Relaxed structures from a DFT study of SiH2I2 adsorbed on Si(100)-(2×1), with one H on each dimer atom

They can include metastable forms and reference structures, such as a clean host or a free molecule. Learned potentials proposed many of the starting structures, and made any amorphous part.

A slab (H26I2Si57), relaxed in r2SCAN+rVV10 with the first 32 atoms held:
85
Lattice="10.8715 0 0 0 10.8715 0 0 0 31" pbc="T T F"
H 0.806 0.806 5.006
H 6.239 0.804 5
H 1.912 1.912 5.006
H 7.35 1.914 5
H 3.524 3.524 5.006
H 8.957 3.522 5
H 4.63 4.63 5.006
H 10.068 4.632 5
H 0.804 6.239 5
H 6.242 6.242 5.006
H 7.348 7.348 5.006
H 1.914 7.35 5
H 3.522 8.957 5
H 8.959 8.959 5.006
H 4.632 10.068 5
H 10.066 10.066 5.006
Si 0 0 5.928
Si 5.436 0 5.928
Si 2.718 2.718 5.928
Si 8.154 2.718 5.928
Si 0 5.436 5.928
Si 5.436 5.436 5.928
Si 2.718 8.154 5.928
Si 8.154 8.154 5.928
Si 4.077 1.359 7.287
Si 9.513 1.359 7.287
Si 1.359 4.077 7.287
Si 6.795 4.077 7.287
Si 4.077 6.795 7.287
Si 9.513 6.795 7.287
Si 1.359 9.513 7.287
Si 6.795 9.513 7.287
Si 8.132 0.024 8.644
Si 5.46 2.696 8.644
Si 10.848 2.74 8.644
Si 8.176 5.413 8.643
Si 2.695 5.46 8.644
Si 0.025 8.131 8.644
Si 5.412 8.177 8.643
Si 2.741 10.847 8.643
Si 1.359 1.357 9.917
Si 4.078 4.08 9.918
Si 6.793 6.794 9.916
Si 9.515 9.514 9.918
Si 6.797 1.361 10.084
Si 9.512 4.076 10.084
Si 1.36 6.795 10.086
Si 4.076 9.511 10.085
Si 0.002 -0.001 11.238
Si 2.718 2.718 11.227
Si 5.435 5.438 11.237
Si 8.153 8.154 11.227
Si 5.436 0.001 11.48
Si 8.155 2.72 11.488
Si -0.001 5.435 11.484
Si 2.718 8.153 11.49
Si 9.592 1.284 12.729
Si 4.002 1.437 12.717
Si 1.434 3.996 12.72
Si 6.72 4.156 12.729
Si 4.154 6.721 12.734
Si 9.431 6.87 12.719
Si 6.872 9.438 12.717
Si 1.285 9.59 12.734
Si 2.22 0.51 13.945
Si 0.512 2.209 13.949
Si 4.932 3.22 13.943
Si 3.227 4.918 13.934
Si 7.644 5.948 13.949
Si 5.946 7.656 13.945
Si 10.353 8.662 13.934
Si 8.655 10.368 13.943
H 2.62 0.142 15.334
H 0.137 2.591 15.343
H 5.302 2.843 15.34
H 2.84 5.269 15.333
H 8.028 5.573 15.343
H 5.577 8.056 15.334
H 10.703 8.274 15.332
H 8.278 10.737 15.34
H 2.681 8.127 15.537
H 1.203 6.642 16.809
Si 2.241 7.688 16.881
I 4.167 6.773 18.067
I 1.309 9.611 18.059

A slab (H26I2Si57), relaxed in r2SCAN+rVV10 with the first 32 atoms held:
85
Lattice="10.8715 0 0 0 10.8715 0 0 0 31" pbc="T T F"
H 0.806 0.806 5.006
H 6.239 0.804 5
H 1.912 1.912 5.006
H 7.35 1.914 5
H 3.524 3.524 5.006
H 8.957 3.522 5
H 4.63 4.63 5.006
H 10.068 4.632 5
H 0.804 6.239 5
H 6.242 6.242 5.006
H 7.348 7.348 5.006
H 1.914 7.35 5
H 3.522 8.957 5
H 8.959 8.959 5.006
H 4.632 10.068 5
H 10.066 10.066 5.006
Si 0 0 5.928
Si 5.436 0 5.928
Si 2.718 2.718 5.928
Si 8.154 2.718 5.928
Si 0 5.436 5.928
Si 5.436 5.436 5.928
Si 2.718 8.154 5.928
Si 8.154 8.154 5.928
Si 4.077 1.359 7.287
Si 9.513 1.359 7.287
Si 1.359 4.077 7.287
Si 6.795 4.077 7.287
Si 4.077 6.795 7.287
Si 9.513 6.795 7.287
Si 1.359 9.513 7.287
Si 6.795 9.513 7.287
Si 8.13 0.024 8.643
Si 5.459 2.696 8.644
Si 10.848 2.741 8.643
Si 8.176 5.413 8.644
Si 2.696 5.459 8.644
Si 0.025 8.13 8.643
Si 5.413 8.177 8.644
Si 2.742 10.847 8.643
Si 1.359 1.357 9.915
Si 4.078 4.078 9.92
Si 6.794 6.794 9.919
Si 9.515 9.513 9.915
Si 6.795 1.36 10.084
Si 9.512 4.077 10.084
Si 1.361 6.795 10.085
Si 4.077 9.511 10.085
Si 0 0.001 11.232
Si 2.72 2.713 11.23
Si 5.434 5.438 11.24
Si 8.159 8.152 11.229
Si 5.435 0.001 11.483
Si 8.153 2.718 11.486
Si 0 5.437 11.482
Si 2.718 8.154 11.491
Si 9.589 1.283 12.725
Si 3.999 1.432 12.727
Si 1.433 3.995 12.715
Si 6.719 4.153 12.729
Si 4.152 6.72 12.739
Si 9.44 6.873 12.726
Si 6.878 9.439 12.714
Si 1.281 9.591 12.726
Si 2.207 0.508 13.945
Si 0.506 2.212 13.944
Si 4.931 3.219 13.946
Si 3.221 4.914 13.936
Si 7.654 5.941 13.945
Si 5.959 7.65 13.935
Si 10.364 8.664 13.945
Si 8.66 10.366 13.944
H 2.58 0.132 15.341
H 0.131 2.597 15.337
H 5.303 2.846 15.343
H 2.813 5.259 15.331
H 8.027 5.57 15.342
H 5.617 8.058 15.33
H 10.741 8.29 15.34
H 8.275 10.741 15.337
H 2.821 8.071 15.509
H 4.227 6.653 16.935
Si 3.196 7.705 16.893
I 1.208 6.858 18.025
I 4.094 9.689 17.992
